Relaxed structures from a DFT study of interstitial H near the interface of amorphous HfO2 on amorphous In2O3

They can include metastable forms and reference structures, such as a clean host or a free molecule. Learned potentials proposed many of the starting structures, and made any amorphous part.

A periodic cell (HHf40In52O158, charge -1), relaxed in HSE06:
251
Lattice="11 0 0 0 11 0 0 0 26.2338" pbc="T T T"
O 10.865 9.484 0.016
Hf 5.518 5.555 0.319
O 9.524 7.163 0.302
Hf 7.723 8.118 0.29
O 5.741 9.466 0.281
O 10.981 4.488 0.354
O 3.797 6.448 0.532
O 7.727 0.62 0.597
O 0.992 0.858 0.596
In 1.744 5.641 0.638
In 9.818 0.232 0.67
O 2.68 3.64 1.018
O 2.731 9.72 1.108
In 5.747 0.325 1.395
In 4.211 8.3 1.378
In 0.678 2.882 1.462
O 3.785 1.276 1.637
O 6.361 7.189 1.556
O 8.668 9.265 1.743
In 10.734 8.309 1.937
O 9.752 2.003 1.961
In 7.904 3.197 2.017
O 5.628 4.66 2.109
O 1.52 7.215 2.081
O 6.178 2.087 2.445
In 2.075 0.188 2.47
In 4.228 3.122 2.641
O 8.346 5.142 2.664
O 0.93 4.739 2.874
O 0.289 10.084 3.041
O 1.225 1.942 3.313
In 6.565 6.075 3.409
O 4.232 7.627 3.381
O 5.746 10.348 3.354
In 7.647 9.466 3.505
In 10.124 5.393 3.659
In 2.37 6.507 3.81
O 10.178 7.504 3.859
In 10.007 1.622 4.037
O 8.107 2.728 4.098
O 3.477 4.54 4.115
O 8.313 0.187 4.437
In 6.446 1.27 4.441
O 7.247 7.711 4.41
O 2.706 10.631 4.523
O 4.439 2.096 4.607
In 1.578 3.605 4.606
O 10.484 3.541 4.935
In 4.279 9.135 4.859
In 0.816 9.618 5.013
O 2.285 8.103 5.284
O 6.369 5.107 5.413
O 1.365 5.622 5.556
O 10.723 0.56 5.689
O 9.214 5.591 5.673
In 8.994 7.626 5.707
In 4.753 3.804 5.793
In 8.182 3.797 5.843
H 7.995 9.368 5.803
In 3.248 0.911 6.139
O 5.097 10.721 6.236
O 6.699 2.411 6.3
O 1.869 2.572 6.408
O 10.52 8.941 6.528
O 4.631 7.965 6.638
In 9.017 10.607 6.588
In 10.818 4.936 6.907
In 2.623 6.801 6.981
O 4.142 5.245 7.228
In 5.957 6.36 7.223
O 7.576 7.676 7.248
O 4.228 2.399 7.449
In 0.363 1.595 7.513
O 9.633 3.177 7.506
O 1.911 10.955 7.644
In 5.982 1.361 7.905
In 5.698 9.362 7.918
O 1.542 5 8.135
O 7.402 10.772 8.086
O 10.082 6.375 8.276
O 10.108 0.142 8.37
In 2.965 3.628 8.539
In 0.404 9.322 8.547
O 7.279 5.067 8.635
O 1.688 7.699 8.575
In 8.31 7.104 9.091
O 5.872 7.671 9.122
O 4.688 10.973 9.057
O 1.5 2.192 9.373
In 8.756 3.533 9.418
In 2.659 0.379 9.639
O 6.585 2.33 9.666
In 0.673 6.084 9.661
O 9.6 8.844 9.67
In 8.627 10.787 9.964
O 4.044 4.224 10.158
In 6.039 4.4 10.211
O 10.442 4.435 10.169
O 1.382 9.97 10.434
O 9.339 1.809 10.646
In 5.58 0.788 10.908
O 6.679 9.983 10.852
In 0.385 2.881 11.123
O 7.953 7.279 11.153
In 5.675 7.984 11.164
O 3.581 7.409 11.293
O 3.606 1.148 11.376
O 7.824 4.22 11.356
O 0.49 7.127 11.428
O 1.715 4.668 11.619
O 5.754 5.88 11.712
In 9.72 8.255 11.776
In 2.007 8.584 11.848
In 3.676 5.398 11.962
O 9.056 10.262 12.04
O 6.759 1.139 12.527
In 8.295 2.543 12.457
O 0.963 1.56 12.741
In 7.676 5.865 12.72
O 10.25 3.651 12.928
In 0.22 5.486 12.907
In 3.041 2.243 13.084
O 4.481 3.681 13.116
O 5.84 8.645 13.186
In 7.219 10.21 13.213
O 0.208 9.026 13.277
In 10.511 10.972 13.308
O 9.514 6.777 13.367
O 3.116 9.073 13.541
O 9.285 1.52 14.028
O 7.212 3.416 14.199
O 3.991 6.061 14.164
O 1.649 3.848 14.26
O 3.657 0.992 14.621
Hf 0.135 2.621 14.616
O 6.755 5.958 14.567
O 0.785 6.382 14.716
Hf 4.511 8.071 14.705
O 8.743 9.246 14.675
Hf 5.428 4.284 14.805
In 2.255 10.408 14.833
O 0.518 0.514 15.132
Hf 10.449 7.992 15.108
O 6.91 0.307 15.161
Hf 2.443 5.467 15.511
Hf 7.952 2.159 15.632
O 9.693 3.58 15.682
O 1.202 8.8 15.712
O 6.157 8.36 15.83
O 3.63 3.841 15.945
O 3.863 9.725 16.077
Hf 4.942 0.589 16.202
O 5.916 2.558 16.28
O 9.237 6.487 16.257
O 3.332 7.161 16.316
Hf 7.16 6.798 16.438
Hf 8.098 10.027 16.485
O 9.159 0.779 16.602
O 0.916 2.411 16.617
O 5.729 5.319 16.698
O 10.043 9.294 16.9
Hf 9.396 4.705 17.296
Hf 0.108 0.74 17.406
O 1.762 5.027 17.365
Hf 2.274 8.495 17.381
O 8.044 3.196 17.488
O 6.262 10.671 17.482
O 3.677 1.129 17.636
Hf 2.594 3.098 17.649
O 7.822 8.332 17.754
O 1.523 10.381 17.883
Hf 6.252 3.955 18.007
O 0.673 7.452 18.134
O 7.655 5.583 18.253
O 4.42 3.399 18.569
O 10.626 4.416 18.777
Hf 9.93 8.578 18.828
O 8.5 10.323 18.827
O 10.104 1.507 19.043
O 1.521 1.641 18.958
Hf 6.586 9.628 19.125
O 3.187 9.013 19.19
Hf 2.938 0.115 19.382
Hf 1.22 5.793 19.364
O 5.844 7.801 19.4
O 2.152 3.864 19.629
O 3.143 6.267 19.579
O 9.04 7.169 19.918
O 4.981 10.666 19.931
Hf 0.259 2.888 20.129
O 6.144 4.427 20.091
Hf 7.143 6.359 20.244
O 10.512 9.858 20.262
Hf 8.965 0.542 20.44
Hf 4.115 3.61 20.538
Hf 4.027 7.651 20.53
O 7.224 1.745 20.616
O 0.49 7.389 20.642
O 3.685 1.647 20.793
O 7.207 10.188 21.061
O 0.301 4.869 21.163
O 1.944 10.694 21.22
O 9.62 2.414 21.334
O 8.442 5.086 21.3
O 5.473 6.622 21.529
Hf 5.651 0.715 21.554
Hf 7.449 3.444 21.847
Hf 0.852 9.047 21.755
Hf 9.911 6.489 21.852
O 1.125 2.427 21.979
O 3.228 4.671 21.976
O 7.803 7.53 22.027
O 2.78 8.024 22.066
O 5.39 2.797 22.151
O 9.332 0.062 22.389
O 10.011 8.472 22.656
Hf 2.501 1.032 22.817
O 4.267 10.898 22.75
Hf 8.042 9.505 22.903
Hf 1.341 4.408 22.993
O 6.457 4.748 23.196
O 0.682 6.415 23.166
Hf 10.251 1.728 23.284
Hf 6.473 6.774 23.411
O 6.791 0.261 23.522
O 8.225 2.699 23.495
Hf 4.439 4.359 23.643
O 6.133 8.801 23.63
O 0.843 0.537 23.81
O 3.018 2.78 23.82
O 9.26 6.219 23.918
O 1.137 8.975 23.854
O 10.768 3.61 23.951
O 4.569 6.397 24.034
Hf 2.595 7.26 24.045
O 2.511 5.178 24.472
Hf 5.014 10.267 24.57
Hf 10.451 7.836 24.724
O 8.542 8.942 24.812
O 3.14 0.424 24.887
O 3.481 8.896 24.933
O 9.427 1.117 25.032
Hf 7.457 1.676 25.108
In 9.419 4.648 25.272
O 6.915 6.527 25.423
O 4.961 3.886 25.548
Hf 1.747 10.11 25.549
O 5.478 1.115 25.578
O 1.229 7.253 25.61
In 3.554 2.227 25.903
O 7.876 3.509 26.133

A periodic cell (HHf80In104O316, charge +1), relaxed in HSE06:
501
Lattice="11 11 0 -11 11 0 0 0 26.2338" pbc="T T T"
O -0.132 9.491 0.022
O -0.13 20.487 0.025
Hf -3.276 8.11 0.249
Hf 7.713 8.101 0.229
Hf -5.423 5.497 0.349
O -1.475 7.161 0.305
O -5.21 9.449 0.308
O 5.776 9.433 0.308
Hf -5.402 16.48 0.348
O -1.482 18.152 0.287
O -0.006 4.526 0.405
O -0.013 15.536 0.406
In 1.802 5.65 0.54
O 3.892 6.42 0.512
O 3.875 17.438 0.542
In 9.825 11.221 0.633
O -9.955 11.835 0.582
O 1.032 11.849 0.576
In 1.793 16.661 0.561
In -1.177 11.224 0.651
O 7.728 11.841 0.744
O -3.269 11.859 0.755
O 2.712 3.652 0.998
O 2.711 14.658 0.997
O -8.273 9.69 1.115
O 2.714 9.703 1.093
In 4.177 8.288 1.336
In 0.756 2.885 1.432
In -6.773 8.302 1.365
In -5.271 11.336 1.415
In 5.72 11.332 1.402
In 0.753 13.889 1.418
O -4.467 7.1 1.63
O 6.563 7.065 1.614
O -7.216 12.268 1.618
O 3.779 12.273 1.609
O -2.356 9.336 1.699
O 8.642 9.324 1.679
O -1.094 1.938 1.924
In -0.258 8.302 1.899
O -1.1 12.957 1.937
In -0.277 19.305 1.889
O 1.52 7.191 2.046
In 7.947 13.822 2.044
In -3.062 13.838 2.053
O -5.421 15.583 2.126
O 5.595 15.6 2.12
O 1.485 18.189 2.074
In -8.894 11.145 2.465
In 2.1 11.151 2.452
O 6.116 13.006 2.64
O -4.882 13.008 2.656
In -6.803 14.059 2.708
In 4.219 14.07 2.688
O 0.999 4.716 2.907
O 0.998 15.706 2.896
O -2.715 4.654 3.073
O 0.232 10.122 3.069
O -2.723 15.663 3.108
O 0.219 21.125 3.087
O 1.353 1.932 3.305
O 4.204 7.58 3.327
In 7.477 9.22 3.338
O -5.352 10.215 3.28
O 5.647 10.22 3.265
O 1.345 12.935 3.303
In -4.418 5.909 3.438
O -6.796 7.598 3.354
In -3.509 9.227 3.372
In -4.457 16.905 3.43
In -0.83 5.317 3.63
In -0.82 16.314 3.629
O -0.935 7.416 3.74
O -0.988 18.407 3.708
In 2.363 6.435 3.768
In 2.384 17.447 3.77
In -0.709 1.414 3.955
In -0.71 12.473 3.972
O -2.738 13.013 4.131
O 8.257 12.962 4.108
O 3.509 15.536 4.145
O 3.486 4.516 4.168
O 7.132 7.58 4.447
O -3.788 7.569 4.461
O -8.336 10.564 4.539
O 2.676 10.567 4.511
In -4.66 11.972 4.59
In 6.347 11.95 4.576
O 4.34 13.045 4.645
In 1.627 14.592 4.629
In 1.573 3.597 4.662
O -6.65 13.024 4.663
O -0.569 3.394 4.799
In -6.78 9.075 4.849
In 4.224 9.064 4.821
O -0.529 14.444 4.852
In 0.797 9.578 5.035
O 7.914 10.401 4.967
O -3.118 10.454 4.982
In 0.785 20.554 5.046
O 2.241 8.029 5.264
O 2.234 19.031 5.279
O -4.589 5.038 5.412
O -4.595 16.033 5.415
In -2.7 3.578 5.481
In -2.738 14.626 5.487
O 1.269 5.574 5.561
In -2.027 7.502 5.641
O 1.309 16.572 5.552
In -2.092 18.503 5.561
O -0.283 0.413 5.713
O -1.767 5.475 5.668
O -0.287 11.452 5.699
O -1.743 16.491 5.714
In -6.217 14.742 5.814
In 4.806 14.749 5.802
O 5.104 10.728 6.138
In -7.799 11.885 6.148
In 3.214 11.893 6.118
O -5.92 10.721 6.192
O -4.324 13.425 6.222
O 6.689 13.415 6.198
O 1.816 2.518 6.416
O 1.816 13.567 6.435
O -0.639 8.887 6.455
O -0.649 19.798 6.468
O -6.38 7.955 6.634
O 4.641 7.957 6.607
In -2.003 10.537 6.684
In 9.017 10.478 6.684
In -0.165 15.778 6.925
In -0.247 4.935 7.009
In 2.597 6.727 6.965
In 2.617 17.732 6.972
In -4.985 6.369 7.142
In 6.005 6.366 7.133
O 4.169 5.242 7.208
O -3.402 7.862 7.176
O 7.609 7.856 7.164
O 4.175 16.235 7.215
O 4.225 13.368 7.442
In 0.322 1.601 7.538
O -1.345 3.111 7.463
In 0.351 12.548 7.542
O -6.797 13.38 7.468
O -1.352 14.078 7.459
O 1.912 10.917 7.589
O -9.102 10.917 7.679
In 5.718 9.363 7.843
In 6.02 12.383 7.843
H -0.565 18.207 7.815
In -5.287 9.374 7.883
In -4.998 12.397 7.871
O 1.553 5.005 8.133
O -3.595 10.786 8.088
O 7.422 10.767 8.053
O 1.566 16.008 8.127
O -0.935 6.437 8.306
O -0.917 17.422 8.26
O -0.863 11.079 8.402
O 10.142 11.1 8.405
O 1.663 7.678 8.533
In 2.976 14.599 8.534
O 1.554 18.656 8.504
In 2.974 3.638 8.564
O -3.74 5.162 8.614
In 0.369 9.262 8.593
O -3.692 16.206 8.614
In 0.486 20.405 8.674
O -6.287 11.012 9.021
O 4.733 10.959 8.953
In -2.734 7.168 9.081
O -5.063 7.698 9.098
O 5.944 7.69 9.094
In -2.818 18.226 9.105
O 1.504 2.196 9.367
In -2.298 3.506 9.358
O 1.529 13.157 9.366
In -2.287 14.487 9.352
In 2.691 11.328 9.567
O -4.371 13.422 9.583
O 6.63 13.377 9.578
In 0.684 6.064 9.696
O -1.442 8.862 9.7
In -8.302 11.426 9.651
O -1.396 19.833 9.651
In 0.812 17.003 9.782
O -0.569 4.383 10.037
In -2.367 10.806 10.024
In 8.641 10.789 9.989
O -0.533 15.38 9.955
O 4.071 4.253 10.157
O 4.033 15.195 10.174
In -4.942 15.51 10.174
In 6.024 15.468 10.173
O 1.408 9.947 10.385
O -9.553 10.006 10.486
O -1.68 1.804 10.627
O -1.673 12.816 10.617
O 6.721 9.974 10.781
In 5.657 11.768 10.805
O -4.357 10.04 10.85
In -5.408 11.878 10.857
In 0.356 2.897 11.1
In -5.342 7.999 11.147
In 0.376 13.898 11.099
O -3.085 7.302 11.17
In 5.655 8.021 11.162
O -3.064 18.324 11.177
O 3.55 18.426 11.243
O -3.196 4.244 11.314
O 3.566 7.443 11.258
O 3.693 12.041 11.272
O -3.163 15.269 11.303
O 0.45 7.157 11.424
O -7.369 12.224 11.355
O 0.467 18.182 11.432
O 1.682 4.745 11.539
O 1.662 15.803 11.517
O -5.277 5.898 11.706
O 5.75 5.929 11.708
In -1.323 8.267 11.812
In -1.294 19.268 11.804
In 1.976 8.604 11.853
In 2.002 19.594 11.914
In 3.671 5.435 11.953
O 9.056 10.274 12.046
In 3.657 16.424 11.973
O -2.003 10.272 12.088
In -2.691 13.598 12.429
In 8.276 13.578 12.434
O -4.255 12.229 12.485
O 6.754 12.152 12.474
O 0.962 1.599 12.715
In -3.353 5.869 12.726
In -3.32 16.881 12.721
O 1.132 12.776 12.756
O -0.769 14.695 12.839
O -0.762 3.684 12.884
In 0.216 5.511 12.913
In 3.183 13.122 12.947
In 0.229 16.531 12.994
In -7.963 13.289 13.082
O -6.53 14.734 13.105
O 4.414 14.712 13.116
O -5.191 8.664 13.161
O 5.814 8.715 13.168
In 7.219 10.248 13.238
In -3.902 10.275 13.154
O 0.178 8.998 13.301
In 10.515 11.022 13.292
O 0.206 20.077 13.29
O -1.512 6.769 13.388
O -1.493 17.796 13.383
O 3.096 9.084 13.528
O -7.873 9.108 13.564
In -0.825 10.763 13.724
O -1.705 12.6 14.014
O 9.272 12.564 14.004
O 1.642 3.886 14.215
O 3.981 6.105 14.15
O -3.78 14.461 14.179
O 7.173 14.457 14.164
O 3.976 17.111 14.167
O 1.478 15.135 14.293
Hf 0.178 13.667 14.535
Hf 0.122 2.662 14.605
O -4.286 5.994 14.572
O -7.333 12.039 14.607
O 3.684 11.982 14.587
O -4.255 17.001 14.556
O 0.772 6.375 14.74
Hf -6.477 8.124 14.73
Hf 4.501 8.106 14.703
O -2.215 9.335 14.651
O 8.727 9.302 14.678
O 0.81 17.574 14.73
In 2.234 10.433 14.793
In -8.73 10.47 14.845
Hf -5.566 15.319 14.795
Hf 5.383 15.325 14.808
O 0.516 0.573 15.112
Hf -0.545 7.94 15.146
O -4.09 11.335 15.131
O 0.524 11.552 15.121
Hf -0.545 19.082 15.132
O 6.897 11.359 15.15
Hf 2.457 5.492 15.514
Hf 2.418 16.561 15.528
Hf -3.03 13.21 15.623
Hf 7.929 13.207 15.607
O -1.329 3.624 15.658
O 1.179 8.833 15.704
O -1.297 14.609 15.654
O 1.205 19.91 15.744
O -4.768 8.432 15.79
O 6.147 8.401 15.821
O 3.624 3.864 15.928
O 3.576 14.893 15.921
O -7.098 9.783 16.066
O 3.828 9.757 16.075
Hf -6.052 11.642 16.199
Hf 4.921 11.621 16.201
O -1.8 6.492 16.259
O 3.32 7.196 16.309
O -5.072 13.604 16.264
O 5.886 13.605 16.26
O -1.759 17.54 16.256
O 3.351 18.243 16.335
Hf -3.839 17.841 16.428
Hf -3.861 6.818 16.451
Hf -2.941 10.037 16.496
Hf 8.087 10.088 16.486
O 0.898 2.459 16.606
O -1.833 11.778 16.564
O 9.145 11.84 16.586
O 0.941 13.458 16.56
O -5.304 5.35 16.705
O -5.273 16.356 16.684
O -1.012 9.233 16.877
O -0.957 20.382 16.905
Hf -1.621 4.714 17.299
Hf -1.589 15.742 17.265
Hf 0.094 0.781 17.4
O 1.765 5.058 17.363
Hf 2.266 8.546 17.364
Hf 0.115 11.825 17.403
O 1.742 16.091 17.379
Hf 2.258 19.55 17.403
O -2.979 3.22 17.473
O -4.736 10.722 17.483
O 6.248 10.711 17.471
O -2.945 14.236 17.471
Hf 2.585 3.129 17.648
O -7.326 12.176 17.63
O 3.651 12.168 17.623
Hf 2.574 14.162 17.636
O 7.828 8.38 17.744
O -3.221 8.349 17.778
O -9.474 10.44 17.895
O 1.475 10.424 17.886
Hf -4.745 14.992 17.993
Hf 6.232 14.981 18.006
O 0.669 7.481 18.117
O 0.656 18.508 18.137
O -3.345 16.621 18.233
O -3.362 5.6 18.253
O 4.397 14.434 18.564
O -6.586 14.451 18.558
O -0.381 4.447 18.777
Hf -1.077 8.598 18.826
O -2.504 10.353 18.811
O 8.479 10.377 18.823
O -0.386 15.454 18.777
Hf -1.095 19.623 18.815
O 1.499 12.702 18.936
O -0.904 1.547 19.045
O 1.511 1.69 18.95
O -0.915 12.559 19.041
Hf -4.425 9.668 19.132
Hf 6.571 9.674 19.12
O -7.82 9.063 19.202
O 3.173 9.065 19.173
Hf 1.214 5.827 19.351
O -5.173 7.844 19.407
O 5.841 7.843 19.374
Hf -8.068 11.166 19.382
Hf 2.919 11.164 19.37
Hf 1.202 16.836 19.369
O 2.144 3.901 19.632
O 3.137 6.301 19.567
O 2.132 14.909 19.638
O 3.129 17.302 19.574
O -1.967 7.19 19.914
O -6.022 10.722 19.923
O 4.966 10.716 19.918
O -1.96 18.2 19.911
Hf 0.251 2.925 20.132
Hf 0.238 13.936 20.136
O -4.85 15.454 20.08
O 6.126 15.454 20.089
Hf -3.868 6.39 20.23
Hf -3.855 17.391 20.213
O -0.504 9.892 20.258
O -0.505 20.89 20.255
Hf -2.04 11.57 20.433
Hf 8.954 11.582 20.438
Hf -6.984 7.685 20.521
Hf 4.021 7.695 20.498
Hf -6.893 14.657 20.526
Hf 4.09 14.654 20.533
O 0.474 7.419 20.625
O -3.777 12.778 20.621
O 7.215 12.784 20.622
O 0.49 18.413 20.652
O -7.323 12.695 20.795
O 3.665 12.689 20.793
O -3.794 10.223 21.062
O 7.192 10.226 21.062
O 0.287 4.895 21.173
O -9.07 10.742 21.219
O 1.924 10.742 21.211
O 0.279 15.897 21.183
O -1.391 2.448 21.348
O -2.576 5.116 21.295
O -2.569 16.122 21.291
O -1.396 13.448 21.353
O -5.537 6.644 21.513
O 5.468 6.654 21.486
Hf -5.358 11.762 21.546
Hf 5.638 11.756 21.544
Hf 0.838 9.083 21.73
Hf 0.842 20.087 21.739
Hf -1.098 6.512 21.84
Hf -3.554 14.481 21.843
Hf -1.1 17.518 21.845
Hf 7.436 14.481 21.85
O 1.108 2.456 21.991
O 3.204 4.694 21.98
O -3.205 7.558 22.027
O 2.77 8.074 22.031
O 1.102 13.459 21.992
O 3.2 15.702 21.988
O -3.203 18.565 22.02
O -5.616 13.838 22.147
O 2.773 19.072 22.055
O 5.373 13.835 22.152
O -1.667 11.092 22.387
O 9.331 11.092 22.385
O -0.994 8.492 22.647
O -0.991 19.498 22.649
O -6.73 10.927 22.747
O 4.262 10.921 22.742
Hf -8.509 12.06 22.817
Hf 2.487 12.062 22.81
Hf -2.953 9.534 22.898
Hf 8.045 9.534 22.894
Hf 1.328 4.429 23
Hf 1.325 15.432 23.012
O -4.554 4.779 23.201
O 0.687 6.45 23.16
O -4.555 15.784 23.187
O 0.682 17.448 23.182
Hf -0.757 1.756 23.285
Hf -0.762 12.757 23.291
Hf -4.559 6.805 23.385
Hf 6.432 6.807 23.364
O -4.208 11.304 23.535
O 6.785 11.304 23.527
O -2.783 13.763 23.526
O 8.219 13.756 23.521
O -4.855 8.834 23.636
O 6.145 8.835 23.637
Hf -6.568 15.386 23.627
Hf 4.43 15.388 23.634
O 1.132 9.017 23.828
O -10.164 11.579 23.828
O 0.835 11.579 23.829
O -7.986 13.805 23.823
O 3.007 13.808 23.822
O 1.137 20.017 23.838
O -1.719 6.231 23.929
O 4.522 6.434 23.936
O -1.725 17.235 23.921
O -0.224 3.62 23.993
Hf 2.593 7.299 23.996
O -0.228 14.62 24.001
O 4.533 17.43 23.974
Hf 2.598 18.299 24.015
O 2.494 5.206 24.499
Hf 5.014 10.291 24.548
O 2.495 16.207 24.508
Hf -5.98 10.294 24.553
Hf -0.538 7.846 24.699
Hf -0.536 18.847 24.696
O -2.433 8.969 24.808
O 8.572 8.975 24.803
O -7.502 8.915 24.934
O 3.488 8.914 24.924
O -7.848 11.437 24.882
O 3.15 11.441 24.874
O -1.631 12.098 25.033
O 9.371 12.093 25.023
Hf -3.554 12.743 25.111
Hf 7.447 12.736 25.106
In -1.57 4.67 25.309
In -1.577 15.684 25.31
O -4.123 6.556 25.408
O -4.133 17.554 25.386
Hf -9.242 10.122 25.543
Hf 1.744 10.132 25.523
O -6.003 14.875 25.515
O 4.991 14.88 25.525
O 1.251 7.308 25.594
O -5.501 12.105 25.608
O 5.496 12.102 25.601
O 1.255 18.319 25.609
In -7.431 13.238 25.89
In 3.565 13.24 25.885
O -3.119 3.549 26.198
O -3.132 14.571 26.208
